Relaxed structures from a DFT study of these cases:
- tricarbonyl(trimethylenemethane)ruthenium adsorbed on a full inhibitor layer of butanal (bound by butanal → C4H7O* + ½ H2; 3.8 per nm²) on bare Ru(0001)
- the reaction Ru(tmm)(CO)3 → C7H5O3Ru* + H* (by C-H scission; Ru(tmm)(CO)3 = tricarbonyl(trimethylenemethane)ruthenium) at a full inhibitor layer of butanal (bound by butanal → C4H7O* + ½ H2; 3.8 per nm²) on bare Ru(0001)
- the reaction Ru(tmm)(CO)3 → Ru(tmm)(CO)2* + CO* (Ru(tmm)(CO)3 = tricarbonyl(trimethylenemethane)ruthenium) at a full inhibitor layer of butanal (bound by butanal → C4H7O* + ½ H2; 3.8 per nm²) on bare Ru(0001)
- the reaction [C4H7O]* + Ru(tmm)(CO)3 → [C4H7O]Ru(tmm)(CO)2* + CO (Ru(tmm)(CO)3 = tricarbonyl(trimethylenemethane)ruthenium) at a full inhibitor layer of butanal (bound by butanal → C4H7O* + ½ H2; 3.8 per nm²) on bare Ru(0001)
- tricarbonyl(trimethylenemethane)ruthenium adsorbed on a full inhibitor layer of butanal (bound by butanal → C4H7O* + ½ H2; 3.8 per nm²), less one molecule per cell, on bare Ru(0001)
- the reaction [C4H7O]* + Ru(tmm)(CO)3 → [C4H7O]Ru(tmm)(CO)2* + CO (Ru(tmm)(CO)3 = tricarbonyl(trimethylenemethane)ruthenium) at a full inhibitor layer of butanal (bound by butanal → C4H7O* + ½ H2; 3.8 per nm²), less one molecule per cell, on bare Ru(0001)
- the reaction Ru(tmm)(CO)3 → C7H5O3Ru* + H* (by C-H scission; Ru(tmm)(CO)3 = tricarbonyl(trimethylenemethane)ruthenium) at a full inhibitor layer of butanal (bound by butanal → C4H7O* + ½ H2; 3.8 per nm²), less one molecule per cell, on bare Ru(0001)
- the reaction Ru(tmm)(CO)3 → Ru(tmm)(CO)2* + CO* (Ru(tmm)(CO)3 = tricarbonyl(trimethylenemethane)ruthenium) at a full inhibitor layer of butanal (bound by butanal → C4H7O* + ½ H2; 3.8 per nm²), less one molecule per cell, on bare Ru(0001)

They can include metastable forms and reference structures, such as a clean host or a free molecule. Learned potentials proposed many of the starting structures, and made any amorphous part.

A slab (C20H35O5Ru100), relaxed in r2SCAN+rVV10 with the first 50 atoms held:
160
Lattice="13.485 0 0 -6.7425 11.6784 0 0 0 25" pbc="T T F"
Ru 0 1.557 6
Ru 2.697 1.557 6
Ru 5.394 1.557 6
Ru 8.091 1.557 6
Ru 10.788 1.557 6
Ru -1.349 3.893 6
Ru 1.348 3.893 6
Ru 4.045 3.893 6
Ru 6.742 3.893 6
Ru 9.439 3.893 6
Ru -2.697 6.229 6
Ru 0 6.229 6
Ru 2.697 6.229 6
Ru 5.394 6.229 6
Ru 8.091 6.229 6
Ru -4.046 8.564 6
Ru -1.349 8.564 6
Ru 1.348 8.564 6
Ru 4.045 8.564 6
Ru 6.742 8.564 6
Ru -5.394 10.9 6
Ru -2.697 10.9 6
Ru 0 10.9 6
Ru 2.697 10.9 6
Ru 5.394 10.9 6
Ru 1.348 0.779 8.126
Ru 4.045 0.779 8.126
Ru 6.742 0.779 8.126
Ru 9.439 0.779 8.126
Ru 12.136 0.779 8.126
Ru 0 3.114 8.126
Ru 2.697 3.114 8.126
Ru 5.394 3.114 8.126
Ru 8.091 3.114 8.126
Ru 10.788 3.114 8.126
Ru -1.349 5.45 8.126
Ru 1.348 5.45 8.126
Ru 4.045 5.45 8.126
Ru 6.742 5.45 8.126
Ru 9.439 5.45 8.126
Ru -2.697 7.786 8.126
Ru 0 7.786 8.126
Ru 2.697 7.786 8.126
Ru 5.394 7.786 8.126
Ru 8.091 7.786 8.126
Ru -4.046 10.121 8.126
Ru -1.349 10.121 8.126
Ru 1.348 10.121 8.126
Ru 4.045 10.121 8.126
Ru 6.742 10.121 8.126
Ru 5.39 1.559 10.239
Ru 10.775 1.563 10.216
Ru 1.347 3.897 10.234
Ru 2.685 6.23 10.249
Ru 5.408 6.235 10.234
Ru -1.358 8.554 10.246
Ru 1.352 8.566 10.237
Ru 4.05 8.566 10.244
Ru 6.746 8.561 10.235
Ru -0.001 10.905 10.249
Ru -0.005 1.559 10.262
Ru 2.695 1.552 10.266
Ru 8.085 1.551 10.258
Ru -1.361 3.896 10.262
Ru 4.052 3.884 10.257
Ru 6.736 3.897 10.251
Ru 9.444 3.895 10.265
Ru -2.698 6.231 10.255
Ru -0.004 6.221 10.255
Ru 8.083 6.231 10.254
Ru -4.047 8.562 10.262
Ru -5.392 10.893 10.266
Ru -2.7 10.906 10.278
Ru 2.695 10.903 10.276
Ru 5.393 10.892 10.255
Ru 1.331 0.734 12.293
Ru 6.752 0.781 12.32
Ru 9.434 0.798 12.31
Ru 12.117 0.785 12.282
Ru 2.686 3.113 12.298
Ru 5.408 3.116 12.325
Ru 10.77 3.105 12.331
Ru 8.077 3.159 12.285
Ru 4.075 5.444 12.269
Ru -1.396 5.468 12.293
Ru 1.333 5.453 12.312
Ru 6.785 5.463 12.292
Ru 9.439 5.455 12.308
Ru -2.739 7.761 12.303
Ru -0.013 7.81 12.3
Ru 2.716 7.764 12.292
Ru 8.096 7.772 12.307
Ru -4.055 10.09 12.308
Ru -1.341 10.07 12.291
Ru 1.308 10.116 12.297
Ru 4.07 10.117 12.322
Ru 6.777 10.107 12.287
Ru 4.025 0.758 12.391
Ru 0.007 3.088 12.356
Ru 5.361 7.801 12.393
O 10.661 1.582 13.89
O 0.119 9.26 13.9
C 5.296 1.457 14.231
C 1.266 3.805 14.201
C 4.131 7.495 14.199
H 3.009 7.74 14.222
H 6.282 0.866 14.29
O 5.394 2.766 14.34
H 2.304 3.306 14.25
O 1.26 5.111 14.339
O 4.341 9.889 14.339
H 4.149 5.292 14.352
H 1.237 1.085 14.545
C 0.166 2.958 14.539
C 4.871 8.692 14.491
C 4.11 0.743 14.59
H -1.845 10.436 14.83
C 4.417 6.209 14.945
H -0.45 0.951 15.003
H 3.352 1.417 14.989
H -0.667 3.501 14.987
H 8.595 0.575 15.074
C 0.43 1.591 15.119
H 5.497 6.122 15.101
H 5.761 8.618 15.126
C 10.324 1.714 15.202
C 0.265 9.126 15.243
H -3.551 10.581 15.161
H 0.089 7.049 15.275
C -2.588 11.091 15.295
C 9.231 1.169 15.734
H 11.023 2.32 15.776
H 0.412 10.072 15.764
C 0.221 7.951 15.872
H 2.578 6.136 16.073
C 3.651 6.107 16.26
C 0.848 1.642 16.588
H 6.802 2.113 16.582
H 1.75 2.244 16.72
H 7.975 3.389 16.846
H 3.891 5.174 16.773
C -2.277 11.24 16.785
H 5.445 0.026 16.931
H 3.918 6.943 16.911
H 1.041 0.639 16.975
C 8.786 1.399 17.139
H 0.057 2.092 17.194
C 7.642 2.416 17.211
H 3.725 0.192 17.282
H -2.267 10.266 17.279
C 0.289 7.805 17.356
H -1.076 6.123 17.466
H 8.46 0.45 17.579
H 1.171 7.215 17.631
H 9.628 1.752 17.742
H -1.856 7.686 17.683
H 0.414 8.789 17.819
C -0.956 7.113 17.913
H 7.28 2.533 18.235
H -0.891 6.99 18.995

A slab (C20H35O5Ru100), relaxed in r2SCAN+rVV10 with the first 50 atoms held:
160
Lattice="13.485 0 0 -6.7425 11.6784 0 0 0 25" pbc="T T F"
Ru 0 1.557 6
Ru 2.697 1.557 6
Ru 5.394 1.557 6
Ru 8.091 1.557 6
Ru 10.788 1.557 6
Ru -1.349 3.893 6
Ru 1.348 3.893 6
Ru 4.045 3.893 6
Ru 6.742 3.893 6
Ru 9.439 3.893 6
Ru -2.697 6.229 6
Ru 0 6.229 6
Ru 2.697 6.229 6
Ru 5.394 6.229 6
Ru 8.091 6.229 6
Ru -4.046 8.564 6
Ru -1.349 8.564 6
Ru 1.348 8.564 6
Ru 4.045 8.564 6
Ru 6.742 8.564 6
Ru -5.394 10.9 6
Ru -2.697 10.9 6
Ru 0 10.9 6
Ru 2.697 10.9 6
Ru 5.394 10.9 6
Ru 1.348 0.779 8.126
Ru 4.045 0.779 8.126
Ru 6.742 0.779 8.126
Ru 9.439 0.779 8.126
Ru 12.136 0.779 8.126
Ru 0 3.114 8.126
Ru 2.697 3.114 8.126
Ru 5.394 3.114 8.126
Ru 8.091 3.114 8.126
Ru 10.788 3.114 8.126
Ru -1.349 5.45 8.126
Ru 1.348 5.45 8.126
Ru 4.045 5.45 8.126
Ru 6.742 5.45 8.126
Ru 9.439 5.45 8.126
Ru -2.697 7.786 8.126
Ru 0 7.786 8.126
Ru 2.697 7.786 8.126
Ru 5.394 7.786 8.126
Ru 8.091 7.786 8.126
Ru -4.046 10.121 8.126
Ru -1.349 10.121 8.126
Ru 1.348 10.121 8.126
Ru 4.045 10.121 8.126
Ru 6.742 10.121 8.126
Ru 5.386 1.553 10.228
Ru 8.089 1.553 10.237
Ru 10.786 1.56 10.231
Ru 1.352 3.891 10.241
Ru -2.706 6.242 10.245
Ru 5.398 6.214 10.23
Ru -1.351 8.562 10.231
Ru 4.045 8.566 10.241
Ru 6.756 8.554 10.238
Ru 5.389 10.886 10.239
Ru 2.702 1.547 10.267
Ru -0.001 1.56 10.263
Ru -1.352 3.884 10.258
Ru 4.046 3.88 10.272
Ru 6.726 3.892 10.265
Ru 9.446 3.887 10.257
Ru 0.007 6.224 10.251
Ru 2.697 6.233 10.251
Ru 8.08 6.232 10.253
Ru -4.053 8.561 10.261
Ru 1.354 8.562 10.268
Ru -5.398 10.89 10.271
Ru -2.699 10.893 10.262
Ru -0.003 10.9 10.259
Ru 2.69 10.902 10.262
Ru 1.339 0.741 12.288
Ru 6.725 0.84 12.288
Ru 12.141 0.779 12.269
Ru 2.687 3.097 12.308
Ru 10.77 3.101 12.333
Ru 8.092 3.156 12.265
Ru -1.373 5.435 12.264
Ru 4.079 5.424 12.284
Ru 6.763 5.445 12.293
Ru 1.356 5.45 12.315
Ru 9.395 5.469 12.28
Ru 0.017 7.76 12.302
Ru 2.719 7.804 12.31
Ru 8.091 7.757 12.302
Ru -4.085 10.099 12.299
Ru -1.333 10.08 12.308
Ru 1.368 10.127 12.293
Ru 4.098 10.121 12.291
Ru 6.697 10.124 12.342
Ru 4.003 0.743 12.406
Ru 9.405 0.765 12.352
Ru 0.008 3.088 12.36
Ru 5.4 3.09 12.351
Ru 5.373 7.734 12.362
Ru -2.701 7.752 12.379
O 6.088 1.976 14.094
O 5.287 9.924 14.115
H -0.275 7.739 14.181
C -1.303 8.308 14.154
O 10.47 2.796 14.34
H 2.239 3.419 14.307
C 1.215 3.918 14.257
C 4.319 7.675 14.285
H 3.31 8.173 14.303
O -1.231 9.607 14.331
C 5.314 0.906 14.371
C 10.33 1.478 14.357
O 1.222 5.222 14.357
H -1.404 5.596 14.356
C 5.412 8.597 14.375
C 9.079 0.83 14.528
H 11.243 0.877 14.541
C 0.108 3.066 14.548
H 3.929 5.54 14.505
C -2.417 7.501 14.545
C 3.927 0.947 14.625
H 5.868 0.026 14.703
H 1.279 1.295 14.692
H 8.257 1.513 14.745
H 1.456 10.54 14.686
H 3.536 1.942 14.836
H -0.778 3.569 14.929
H -3.088 5.486 14.905
C -2.177 6.086 15.001
H 6.277 8.33 14.984
H -3.072 10.543 15.025
H -0.401 1.037 15.079
C 4.359 6.391 15.082
H -3.196 8.036 15.087
H 3.168 10.62 15.108
C 0.418 1.748 15.207
C 2.221 11.16 15.198
H 5.402 6.116 15.269
H -4.49 11.502 15.381
C -3.401 11.494 15.446
H 2.515 6.712 16.164
C -1.634 6.003 16.427
C 3.564 6.5 16.38
H -0.661 6.494 16.499
C 0.729 1.91 16.694
H -1.518 4.964 16.741
C 1.814 11.288 16.666
H 7.603 0.136 16.76
H 1.593 2.562 16.843
H 3.61 5.569 16.947
C -2.962 11.566 16.91
H 3.963 7.304 17.003
H -1.883 11.42 16.993
H -2.321 6.494 17.12
H 1.708 10.306 17.13
H 9.307 0.176 17.223
H 0.941 0.948 17.164
H -0.121 2.361 17.212
H 3.537 0.855 17.354
H -3.451 10.79 17.503

A slab (C27H41O8Ru101), relaxed in r2SCAN+rVV10 with the first 50 atoms held:
177
Lattice="13.485 0 0 -6.7425 11.6784 0 0 0 27.5" pbc="T T F"
Ru 0 1.557 6
Ru 2.697 1.557 6
Ru 5.394 1.557 6
Ru 8.091 1.557 6
Ru 10.788 1.557 6
Ru -1.349 3.893 6
Ru 1.348 3.893 6
Ru 4.045 3.893 6
Ru 6.742 3.893 6
Ru 9.439 3.893 6
Ru -2.697 6.229 6
Ru 0 6.229 6
Ru 2.697 6.229 6
Ru 5.394 6.229 6
Ru 8.091 6.229 6
Ru -4.046 8.564 6
Ru -1.349 8.564 6
Ru 1.348 8.564 6
Ru 4.045 8.564 6
Ru 6.742 8.564 6
Ru -5.394 10.9 6
Ru -2.697 10.9 6
Ru 0 10.9 6
Ru 2.697 10.9 6
Ru 5.394 10.9 6
Ru 1.348 0.779 8.126
Ru 4.045 0.779 8.126
Ru 6.742 0.779 8.126
Ru 9.439 0.779 8.126
Ru 12.136 0.779 8.126
Ru 0 3.114 8.126
Ru 2.697 3.114 8.126
Ru 5.394 3.114 8.126
Ru 8.091 3.114 8.126
Ru 10.788 3.114 8.126
Ru -1.349 5.45 8.126
Ru 1.348 5.45 8.126
Ru 4.045 5.45 8.126
Ru 6.742 5.45 8.126
Ru 9.439 5.45 8.126
Ru -2.697 7.786 8.126
Ru 0 7.786 8.126
Ru 2.697 7.786 8.126
Ru 5.394 7.786 8.126
Ru 8.091 7.786 8.126
Ru -4.046 10.121 8.126
Ru -1.349 10.121 8.126
Ru 1.348 10.121 8.126
Ru 4.045 10.121 8.126
Ru 6.742 10.121 8.126
Ru 2.688 1.561 10.233
Ru 5.403 1.551 10.246
Ru 8.087 1.558 10.242
Ru 10.801 1.556 10.22
Ru 5.399 6.215 10.236
Ru 8.079 6.219 10.222
Ru -1.352 8.556 10.235
Ru 1.344 8.558 10.25
Ru 4.04 8.567 10.235
Ru 6.749 8.553 10.247
Ru -2.694 10.882 10.237
Ru -0.015 10.909 10.247
Ru 2.696 10.892 10.231
Ru 5.389 10.899 10.244
Ru -0.001 1.563 10.269
Ru -1.344 3.884 10.268
Ru 1.348 3.889 10.259
Ru 4.044 3.882 10.259
Ru 6.735 3.884 10.306
Ru 9.436 3.892 10.251
Ru -2.718 6.235 10.267
Ru 0.003 6.219 10.253
Ru 2.68 6.232 10.256
Ru -4.053 8.559 10.28
Ru -5.408 10.893 10.266
Ru 4.01 0.731 12.316
Ru 9.399 0.728 12.329
Ru 1.358 0.764 12.298
Ru 6.773 0.793 12.298
Ru 12.149 0.787 12.272
Ru 2.753 3.105 12.301
Ru 8.15 3.106 12.313
Ru 10.727 3.111 12.31
Ru -1.383 5.439 12.273
Ru 1.316 5.432 12.327
Ru 4.046 5.456 12.281
Ru 0.027 7.772 12.299
Ru 2.705 7.806 12.304
Ru 8.081 7.766 12.338
Ru -4.071 10.104 12.293
Ru -1.314 10.119 12.306
Ru 1.358 10.125 12.258
Ru 6.677 10.138 12.328
Ru 4.104 10.157 12.278
Ru -0.02 3.094 12.393
Ru 5.339 3.094 12.364
Ru 6.717 5.451 12.408
Ru 9.399 5.474 12.359
Ru -2.671 7.767 12.372
Ru 5.324 7.781 12.354
H 5.533 4.666 13.428
C 7.948 6.183 13.883
O 3.887 2.753 14.144
O 9.575 2.81 14.107
H 7.936 7.377 14.078
H 3.121 8.401 14.146
C -1.215 8.53 14.141
O 5.194 9.959 14.126
C 2.841 0.544 14.215
H 1.856 1.092 14.223
C 4.081 7.779 14.196
H -0.155 8.01 14.16
C 8.459 0.638 14.317
C 9.615 1.481 14.35
O -1.196 9.822 14.342
H -4.095 10.004 14.298
H 7.486 1.178 14.38
C 3.96 1.427 14.384
O 1.067 5.201 14.356
H -1.074 5.9 14.361
C 5.226 8.628 14.369
C 0.876 3.906 14.501
H 3.506 5.688 14.486
C -2.274 7.655 14.535
H 1.28 10.188 14.5
C -0.378 3.255 14.595
H -1.255 3.886 14.692
H 12.503 1.176 14.811
H 1.761 3.331 14.8
H 10.483 1.125 14.904
H 4.788 1.108 15.02
H 7.508 3.689 15.049
H -2.695 5.604 15.031
C -1.856 6.302 15.04
C 3.917 6.551 15.049
H 6.02 8.295 15.043
C -3.945 10.907 14.96
H -3.07 8.143 15.091
C 1.757 11.011 15.077
C 8.298 5.706 15.199
H 2.802 10.714 15.216
C -0.477 1.971 15.384
H 4.911 6.233 15.389
H -2.968 10.716 15.406
H -6.049 10.903 15.496
H 0.526 1.586 15.576
C 8.036 4.376 15.701
H 1.992 7.089 15.844
C -5.072 10.833 15.984
H 8.703 7.656 16.081
C 2.981 6.821 16.221
H 8.817 3.916 16.298
C 8.689 6.589 16.281
H -0.028 11.339 16.255
C -1.199 6.356 16.42
H -0.286 6.954 16.388
C 1.025 11.1 16.413
H -5.035 9.89 16.532
H 11.291 2.603 16.554
C -1.198 2.182 16.714
H -4.986 11.644 16.711
H -0.931 5.356 16.767
H 2.864 5.937 16.849
H 3.358 7.643 16.835
Ru 6.822 5.688 16.929
H 9.492 6.256 16.93
H 8.212 0.2 17.04
C 5.336 4.458 17.046
H 1.076 10.152 16.951
O 4.53 3.652 17.161
H -1.871 6.808 17.153
H 12.177 1.241 17.256
H -0.642 2.877 17.348
C 6.052 7.298 17.681
O 5.685 8.261 18.185
C 7.609 5.098 18.497
O 8.126 4.737 19.457

A slab (C27H41O8Ru101), relaxed in r2SCAN+rVV10 with the first 50 atoms held:
177
Lattice="13.485 0 0 -6.7425 11.6784 0 0 0 27.5" pbc="T T F"
Ru 0 1.557 6
Ru 2.697 1.557 6
Ru 5.394 1.557 6
Ru 8.091 1.557 6
Ru 10.788 1.557 6
Ru -1.349 3.893 6
Ru 1.348 3.893 6
Ru 4.045 3.893 6
Ru 6.742 3.893 6
Ru 9.439 3.893 6
Ru -2.697 6.229 6
Ru 0 6.229 6
Ru 2.697 6.229 6
Ru 5.394 6.229 6
Ru 8.091 6.229 6
Ru -4.046 8.564 6
Ru -1.349 8.564 6
Ru 1.348 8.564 6
Ru 4.045 8.564 6
Ru 6.742 8.564 6
Ru -5.394 10.9 6
Ru -2.697 10.9 6
Ru 0 10.9 6
Ru 2.697 10.9 6
Ru 5.394 10.9 6
Ru 1.348 0.779 8.126
Ru 4.045 0.779 8.126
Ru 6.742 0.779 8.126
Ru 9.439 0.779 8.126
Ru 12.136 0.779 8.126
Ru 0 3.114 8.126
Ru 2.697 3.114 8.126
Ru 5.394 3.114 8.126
Ru 8.091 3.114 8.126
Ru 10.788 3.114 8.126
Ru -1.349 5.45 8.126
Ru 1.348 5.45 8.126
Ru 4.045 5.45 8.126
Ru 6.742 5.45 8.126
Ru 9.439 5.45 8.126
Ru -2.697 7.786 8.126
Ru 0 7.786 8.126
Ru 2.697 7.786 8.126
Ru 5.394 7.786 8.126
Ru 8.091 7.786 8.126
Ru -4.046 10.121 8.126
Ru -1.349 10.121 8.126
Ru 1.348 10.121 8.126
Ru 4.045 10.121 8.126
Ru 6.742 10.121 8.126
Ru 5.388 1.55 10.221
Ru 8.089 1.55 10.247
Ru 10.787 1.564 10.226
Ru 1.351 3.892 10.238
Ru 0.006 6.222 10.246
Ru 2.689 6.238 10.246
Ru 5.391 6.219 10.229
Ru 8.081 6.218 10.23
Ru -1.355 8.558 10.231
Ru 1.351 8.57 10.248
Ru 4.043 8.569 10.237
Ru 6.753 8.55 10.25
Ru 5.398 10.89 10.236
Ru 2.702 1.547 10.261
Ru 0.005 1.562 10.26
Ru -1.35 3.883 10.26
Ru 4.048 3.884 10.268
Ru 6.724 3.895 10.267
Ru 9.446 3.894 10.262
Ru -2.716 6.237 10.262
Ru -4.049 8.563 10.274
Ru -5.396 10.889 10.264
Ru -2.701 10.892 10.263
Ru -0.006 10.904 10.253
Ru 2.687 10.909 10.255
Ru 1.347 0.738 12.28
Ru 6.724 0.842 12.295
Ru 12.147 0.78 12.262
Ru 2.686 3.092 12.302
Ru 8.103 3.12 12.267
Ru 10.782 3.095 12.333
Ru -1.37 5.43 12.271
Ru 1.358 5.444 12.303
Ru 4.059 5.429 12.284
Ru 0.041 7.768 12.287
Ru 2.715 7.813 12.302
Ru 8.104 7.772 12.34
Ru -4.086 10.108 12.299
Ru -1.328 10.087 12.3
Ru 1.366 10.139 12.278
Ru 4.101 10.145 12.263
Ru 6.699 10.136 12.338
Ru 4.003 0.739 12.381
Ru 9.411 0.76 12.359
Ru 0.025 3.088 12.359
Ru 5.388 3.065 12.372
Ru 6.725 5.459 12.377
Ru 9.42 5.463 12.355
Ru -2.66 7.756 12.379
Ru 5.325 7.771 12.361
H 5.428 4.638 13.386
C 7.963 6.152 13.865
O 6.084 1.9 14.115
H 7.943 7.294 14.148
H -0.095 7.842 14.123
C -1.176 8.353 14.111
O 5.261 9.986 14.091
C 4.121 7.822 14.227
H 3.161 8.432 14.16
C 10.419 1.375 14.327
O 10.614 2.689 14.328
H 2.251 3.396 14.334
C 1.239 3.906 14.273
O 1.265 5.21 14.346
H -0.968 5.71 14.257
O -1.168 9.641 14.327
C 5.288 0.853 14.397
C 5.278 8.658 14.361
H 11.312 0.738 14.497
C 9.151 0.768 14.54
H 7.679 3.504 14.54
C -2.207 7.458 14.527
C 3.896 0.911 14.596
C 0.114 3.079 14.557
H 3.53 5.767 14.603
H 1.472 10.51 14.742
H -0.92 11.646 14.738
H 8.348 1.461 14.777
H 3.506 1.908 14.782
H -0.781 3.602 14.878
H -2.585 5.366 14.932
H -0.322 0.996 14.962
H 1.363 1.426 15.024
C 8.448 5.483 15.042
C -1.766 6.082 14.951
H 6.075 8.333 15.034
C 3.978 6.627 15.127
H -2.993 7.916 15.122
H -2.988 10.53 15.13
H 3.197 10.543 15.125
H -4.533 11.352 15.129
C 2.269 11.109 15.226
C 0.363 1.784 15.284
C 8.23 4.077 15.292
H 4.983 6.309 15.426
C -3.478 11.469 15.396
H 9.027 3.527 15.777
H 2.105 7.213 16.014
C -1.085 6.095 16.323
C 8.837 6.164 16.26
H -0.17 6.689 16.294
C 3.114 6.95 16.339
H 8.832 7.25 16.265
O 4.371 3.497 16.504
C 5.34 4.109 16.532
H -0.82 5.087 16.646
Ru 6.953 5.155 16.675
C 1.909 11.277 16.703
H 7.718 0.156 16.816
C 0.244 1.969 16.797
H 9.634 5.721 16.846
C 3.404 0.037 16.899
H 3.528 7.79 16.902
H 3.033 6.089 17.006
H -0.764 2.304 17.057
H -1.752 6.535 17.068
H 4.458 0.067 17.185
H 9.435 0.15 17.227
H 2.957 0.991 17.187
H 0.952 2.72 17.157
H 1.787 10.308 17.191
H 0.437 1.033 17.325
H -3.825 10.924 17.473
C 6.225 6.631 17.686
C 7.646 4.199 18.108
O 5.897 7.504 18.354
O 8.096 3.606 18.981

A slab (C20H35O5Ru100), relaxed in r2SCAN+rVV10 with the first 50 atoms held:
160
Lattice="13.485 0 0 -6.7425 11.6784 0 0 0 25" pbc="T T F"
Ru 0 1.557 6
Ru 2.697 1.557 6
Ru 5.394 1.557 6
Ru 8.091 1.557 6
Ru 10.788 1.557 6
Ru -1.349 3.893 6
Ru 1.348 3.893 6
Ru 4.045 3.893 6
Ru 6.742 3.893 6
Ru 9.439 3.893 6
Ru -2.697 6.229 6
Ru 0 6.229 6
Ru 2.697 6.229 6
Ru 5.394 6.229 6
Ru 8.091 6.229 6
Ru -4.046 8.564 6
Ru -1.349 8.564 6
Ru 1.348 8.564 6
Ru 4.045 8.564 6
Ru 6.742 8.564 6
Ru -5.394 10.9 6
Ru -2.697 10.9 6
Ru 0 10.9 6
Ru 2.697 10.9 6
Ru 5.394 10.9 6
Ru 1.348 0.779 8.126
Ru 4.045 0.779 8.126
Ru 6.742 0.779 8.126
Ru 9.439 0.779 8.126
Ru 12.136 0.779 8.126
Ru 0 3.114 8.126
Ru 2.697 3.114 8.126
Ru 5.394 3.114 8.126
Ru 8.091 3.114 8.126
Ru 10.788 3.114 8.126
Ru -1.349 5.45 8.126
Ru 1.348 5.45 8.126
Ru 4.045 5.45 8.126
Ru 6.742 5.45 8.126
Ru 9.439 5.45 8.126
Ru -2.697 7.786 8.126
Ru 0 7.786 8.126
Ru 2.697 7.786 8.126
Ru 5.394 7.786 8.126
Ru 8.091 7.786 8.126
Ru -4.046 10.121 8.126
Ru -1.349 10.121 8.126
Ru 1.348 10.121 8.126
Ru 4.045 10.121 8.126
Ru 6.742 10.121 8.126
Ru 5.387 1.554 10.228
Ru 8.089 1.552 10.238
Ru 10.787 1.56 10.232
Ru 1.353 3.891 10.244
Ru -2.706 6.242 10.245
Ru 5.397 6.214 10.231
Ru -1.351 8.562 10.231
Ru 4.045 8.566 10.242
Ru 6.756 8.553 10.238
Ru 5.389 10.886 10.239
Ru 2.701 1.548 10.265
Ru 0 1.559 10.263
Ru -1.35 3.884 10.26
Ru 4.044 3.881 10.272
Ru 6.727 3.892 10.265
Ru 9.447 3.887 10.257
Ru 0.007 6.224 10.252
Ru 2.696 6.233 10.253
Ru 8.079 6.232 10.253
Ru -4.053 8.561 10.26
Ru 1.353 8.562 10.269
Ru -5.399 10.891 10.268
Ru -2.699 10.892 10.26
Ru -0.003 10.9 10.259
Ru 2.69 10.902 10.263
Ru 1.342 0.742 12.284
Ru 6.724 0.841 12.289
Ru 12.146 0.78 12.27
Ru 2.686 3.094 12.307
Ru 5.4 3.092 12.348
Ru 10.768 3.1 12.333
Ru 8.093 3.157 12.264
Ru -1.374 5.436 12.264
Ru 4.076 5.422 12.286
Ru 6.762 5.445 12.294
Ru 1.354 5.45 12.319
Ru 9.394 5.47 12.279
Ru 0.014 7.762 12.302
Ru 2.718 7.806 12.31
Ru 8.091 7.759 12.302
Ru -4.087 10.102 12.297
Ru -1.336 10.083 12.308
Ru 1.367 10.127 12.294
Ru 4.097 10.123 12.292
Ru 6.697 10.126 12.343
Ru 4.004 0.745 12.4
Ru 9.406 0.765 12.354
Ru 0.013 3.088 12.364
Ru 5.371 7.734 12.362
Ru -2.704 7.754 12.377
O 6.088 1.978 14.091
O 5.29 9.925 14.114
H -0.292 7.752 14.187
C -1.319 8.318 14.158
O 10.452 2.803 14.339
C 1.179 3.952 14.303
C 4.317 7.679 14.287
H 3.31 8.18 14.304
O -1.252 9.618 14.33
C 5.296 0.925 14.38
C 10.319 1.484 14.366
H 2.192 3.456 14.374
O 1.185 5.258 14.362
H -1.42 5.613 14.362
C 5.413 8.599 14.375
C 9.071 0.831 14.532
H 3.92 5.546 14.514
C -2.435 7.512 14.545
H 11.234 0.89 14.563
C 3.907 0.993 14.61
C 0.058 3.109 14.56
H 5.831 0.04 14.727
H 8.243 1.507 14.742
H 1.455 10.539 14.692
H 3.529 2 14.789
H -0.845 3.619 14.881
H -3.105 5.497 14.908
H -0.356 1.017 14.95
H 1.325 1.46 14.991
C -2.195 6.099 15.006
H 6.278 8.33 14.983
C 4.353 6.397 15.089
H -3.218 8.049 15.079
H 3.169 10.623 15.106
H -2.964 10.63 15.198
C 2.221 11.161 15.202
H -4.51 11.447 15.211
C 0.326 1.808 15.273
H 5.395 6.119 15.276
C -3.45 11.573 15.45
H 2.51 6.722 16.169
C -1.655 6.018 16.434
C 3.56 6.515 16.386
H -0.689 6.521 16.509
H -1.526 4.979 16.743
C 1.822 11.286 16.672
H 7.609 0.126 16.773
C 0.228 1.969 16.79
C 3.466 0.18 16.943
H 3.608 5.588 16.961
H 3.957 7.325 17.004
H -0.781 2.276 17.073
H 0.923 2.733 17.149
H -2.349 6.498 17.127
H 1.726 10.302 17.137
H 4.526 0.215 17.205
H 9.315 0.178 17.224
H 3.024 1.141 17.217
H 0.454 1.031 17.302
H -3.75 11.084 17.55
